Relaxed structures: R-3c LaCuO3(10-14) on F-43m AlP(110)

1 cell of LaCuO3(10-14) on 2 of AlP(110), with [1-210] along [001]; the film is strained by +0.5% and −0.1% in the plane and +0.0% along its normal. The learned potential PET-MAD placed the film on the substrate, for up to three pairs of terminations. DFT then relaxed up to 6 Å on each side of the interface, with the rest of the substrate held and the rest of the film rigid, and the same atoms of each slab alone.

The interface (20 Al, 10 Cu, 10 La, 30 O and 20 P atoms), relaxed in r2SCAN+rVV10:
90
Lattice="0 5.4636 0 -7.7267 0 0 0 0 46.08" pbc="T T F"
P -3.868 1.223 7.092
P -0.005 1.223 7.092
Al -5.799 2.326 7.7
Al -1.936 2.326 7.7
Al -3.864 0.003 9.114
Al -0.001 0.003 9.114
P -5.797 4.099 9.209
P -1.934 4.099 9.209
P -3.863 1.342 11.108
P 0 1.342 11.108
Al -5.794 2.717 11.146
Al -1.93 2.717 11.146
Al -3.863 0 13.054
Al 0 0 13.054
P -5.795 4.098 13.054
P -1.932 4.098 13.054
P -3.863 1.366 14.986
P 0 1.366 14.986
Al -5.795 2.732 14.986
Al -1.932 2.732 14.986
Al -3.863 0 16.918
Al 0 0 16.918
P -5.795 4.098 16.918
P -1.932 4.098 16.918
P -3.863 1.366 18.849
P 0 1.366 18.849
Al -5.795 2.732 18.849
Al -1.932 2.732 18.849
Al -3.864 0.007 20.799
Al -0.003 0.005 20.797
P -5.796 4.113 20.752
P -1.934 4.108 20.758
Al -5.795 2.718 22.64
P 0 1.355 22.749
Al -1.938 2.714 22.651
P -3.869 1.349 22.759
P -5.795 4.068 24.561
P -1.941 4.096 24.551
Al -7.725 0.008 24.703
Al -3.875 0.017 24.731
O -5.795 2.992 25.787
O -1.936 3.069 25.818
O -3.87 0.523 26.41
O -0.008 0.517 26.381
Cu -5.813 0.31 27.05
Cu -1.91 0.298 27.062
La -3.867 2.932 27.417
La -7.72 3.008 27.409
O -1.767 1.699 28.424
O -5.604 4.365 28.4
O -6.018 1.621 28.517
O -2.195 4.445 28.497
O -3.897 2.748 29.892
Cu -1.962 3.043 29.875
Cu -5.822 3.067 29.879
O -0.032 3.349 29.857
La -3.843 0.263 30.036
La -7.711 0.357 30.065
O -1.757 1.606 31.155
O -5.641 4.532 31.151
O -6.053 1.786 31.334
O -2.171 4.362 31.305
O -0.059 0.06 32.63
Cu -5.848 0.32 32.631
Cu -1.986 0.32 32.632
O -3.912 0.586 32.632
La -0.055 3.05 32.63
La -3.919 3.055 32.632
O -1.816 1.825 33.851
O -5.688 4.286 33.851
O -2.192 4.522 34.023
O -6.087 1.547 34.151
La -3.971 0.331 35.315
O -3.95 2.784 35.299
Cu -5.887 3.032 35.319
Cu -2.026 3.056 35.297
La -0.128 0.365 35.387
O -0.094 3.283 35.355
O -5.737 4.522 36.41
O -2.204 4.429 36.514
O -1.874 1.682 36.84
O -6.057 1.787 36.973
O -0.107 0.188 37.949
O -3.969 0.6 38
La -3.983 3.148 37.951
La -0.119 3.218 38.015
Cu -2.053 0.231 38.064
Cu -5.893 0.253 38.062
O -5.854 4.099 38.999
O -2.103 4.092 39.045

The strained slab of R-3c LaCuO3(10-14) alone (10 Cu, 10 La and 30 O atoms), relaxed in r2SCAN+rVV10:
50
Lattice="0 5.4636 0 -7.7267 0 0 0 0 25.92" pbc="T T F"
O -5.776 1.963 6.569
O -1.912 4.007 6.552
Cu -1.857 0.14 7.483
Cu -5.724 0.396 7.525
O -7.661 0.079 7.617
O -3.791 0.438 7.619
La -7.647 3.03 7.576
La -3.763 2.969 7.579
O -1.749 1.706 8.555
O -5.611 4.269 8.585
O -5.899 1.527 9.176
O -2.04 4.469 9.174
La -3.848 0.278 10.221
La -0.009 0.268 10.221
O -3.838 2.794 10.238
O -0.012 3.219 10.234
Cu -5.793 3.027 10.263
Cu -1.927 2.992 10.26
O -1.773 1.497 11.411
O -5.647 4.543 11.421
O -5.976 1.823 11.78
O -2.123 4.256 11.767
O -0.059 0.017 12.938
Cu -5.847 0.277 12.939
Cu -1.985 0.277 12.94
O -3.911 0.542 12.94
La -3.919 3.012 12.94
La -0.054 3.007 12.938
O -1.815 1.782 14.159
O -5.688 4.242 14.159
O -2.191 4.479 14.33
O -6.087 1.504 14.458
La -3.97 0.287 15.623
O -3.95 2.741 15.606
Cu -5.887 2.989 15.627
Cu -2.025 3.012 15.605
La -0.128 0.322 15.695
O -0.093 3.239 15.663
O -5.737 4.478 16.718
O -2.204 4.386 16.822
O -1.874 1.638 17.148
O -6.056 1.743 17.281
O -0.106 0.144 18.257
O -3.968 0.556 18.308
La -3.983 3.105 18.259
La -0.118 3.175 18.323
Cu -5.892 0.21 18.37
Cu -2.052 0.188 18.372
O -5.854 4.056 19.306
O -2.103 4.049 19.353

The interface (20 Al, 10 Cu, 10 La, 30 O and 20 P atoms), relaxed in r2SCAN+rVV10:
90
Lattice="0 5.4636 0 -7.7267 0 0 0 0 44.8" pbc="T T F"
P -3.868 1.223 6.59
P -0.005 1.223 6.59
Al -5.799 2.326 7.198
Al -1.936 2.326 7.198
Al -3.864 0.003 8.612
Al -0.001 0.003 8.612
P -5.797 4.099 8.707
P -1.934 4.099 8.707
P -3.863 1.342 10.605
P 0 1.342 10.605
Al -5.794 2.717 10.644
Al -1.93 2.717 10.644
Al -3.863 0 12.552
Al 0 0 12.552
P -5.795 4.098 12.552
P -1.932 4.098 12.552
P -3.863 1.366 14.484
P 0 1.366 14.484
Al -5.795 2.732 14.484
Al -1.932 2.732 14.484
Al -3.863 0 16.415
Al 0 0 16.415
P -5.795 4.098 16.415
P -1.932 4.098 16.415
P -3.863 1.366 18.347
P 0 1.366 18.347
Al -5.795 2.732 18.347
Al -1.932 2.732 18.347
P -1.932 4.139 20.224
Al -7.716 0.016 20.302
Al -3.875 0.017 20.299
P -5.796 4.092 20.293
Al -1.895 2.768 22.107
P -3.829 1.407 22.235
Al -5.828 2.682 22.213
P -0.039 1.336 22.27
P -1.821 4.203 24.036
P -5.735 4.013 24.104
Al -3.919 5.431 24.102
Al -7.413 0.17 24.381
O -6.301 1.426 25.13
O -1.896 2.929 25.084
O -3.816 0.418 25.835
Cu -1.98 0.097 26.179
O -0.141 5.286 26.198
Cu -5.826 0.079 26.382
La -7.703 2.791 26.626
La -3.855 2.764 26.615
O -1.858 1.505 27.625
O -5.589 4.127 27.578
O -2.269 4.233 27.785
O -5.949 1.364 27.895
Cu -5.843 2.838 29.146
Cu -2.003 2.818 29.11
O -0.052 3.103 29.087
La -3.876 0.065 29.236
La -0.035 0.114 29.229
O -3.936 2.552 29.172
O -5.697 4.34 30.347
O -1.799 1.352 30.359
O -6.094 1.576 30.618
O -2.192 4.1 30.578
Cu -5.893 0.101 31.848
Cu -2.028 0.1 31.848
O -3.967 0.36 31.846
La -3.962 2.834 31.847
La -0.1 2.829 31.848
O -0.093 5.299 31.848
O -1.869 1.598 33.068
O -5.723 4.059 33.068
O -6.107 1.326 33.378
O -2.241 4.337 33.373
Cu -5.937 2.815 34.544
Cu -2.075 2.847 34.543
La -4.002 0.092 34.572
La -0.141 0.105 34.573
O -4.009 2.591 34.568
O -0.146 3.074 34.567
O -1.942 1.36 35.627
O -5.8 4.303 35.63
O -6.147 1.539 36.229
O -2.286 4.125 36.23
O -4.088 0.311 37.216
La -4.105 2.8 37.228
La -0.243 2.861 37.227
O -0.223 5.359 37.211
Cu -2.155 0.237 37.29
Cu -6.019 5.425 37.288
O -2.093 1.839 38.239
O -5.959 3.822 38.238

The strained slab of R-3c LaCuO3(10-14) alone (10 Cu, 10 La and 30 O atoms), relaxed in r2SCAN+rVV10:
50
Lattice="0 5.4636 0 -7.7267 0 0 0 0 25.92" pbc="T T F"
O -5.821 1.817 6.576
O -1.957 3.861 6.576
Cu -5.769 0.236 7.522
Cu -1.906 5.443 7.522
O -3.84 0.283 7.636
La -3.82 2.808 7.592
La -7.683 2.871 7.591
O -7.704 5.396 7.636
O -1.797 1.562 8.592
O -5.659 4.116 8.591
O -5.936 1.363 9.192
O -2.074 4.317 9.192
La -3.9 0.116 10.233
La -0.037 0.101 10.232
O -3.899 2.638 10.254
Cu -1.969 2.821 10.274
Cu -5.833 2.861 10.273
O -0.036 3.043 10.25
O -1.826 1.308 11.426
O -5.691 4.375 11.424
O -6.013 1.65 11.797
O -2.147 4.036 11.796
Cu -5.885 0.111 12.946
Cu -2.02 0.111 12.946
O -3.959 0.371 12.944
La -3.954 2.845 12.945
La -0.092 2.84 12.946
O -0.085 5.309 12.947
O -1.861 1.609 14.166
O -5.715 4.07 14.166
O -6.099 1.337 14.476
O -2.233 4.348 14.471
Cu -5.929 2.826 15.642
Cu -2.067 2.858 15.641
La -3.994 0.103 15.67
La -0.133 0.116 15.671
O -4.001 2.602 15.666
O -0.138 3.085 15.665
O -1.934 1.371 16.725
O -5.792 4.313 16.728
O -6.139 1.55 17.328
O -2.278 4.136 17.328
O -4.08 0.321 18.314
La -4.097 2.811 18.326
La -0.235 2.871 18.326
O -0.215 5.37 18.309
Cu -2.147 0.247 18.389
Cu -6.011 5.436 18.386
O -2.085 1.85 19.337
O -5.951 3.832 19.336
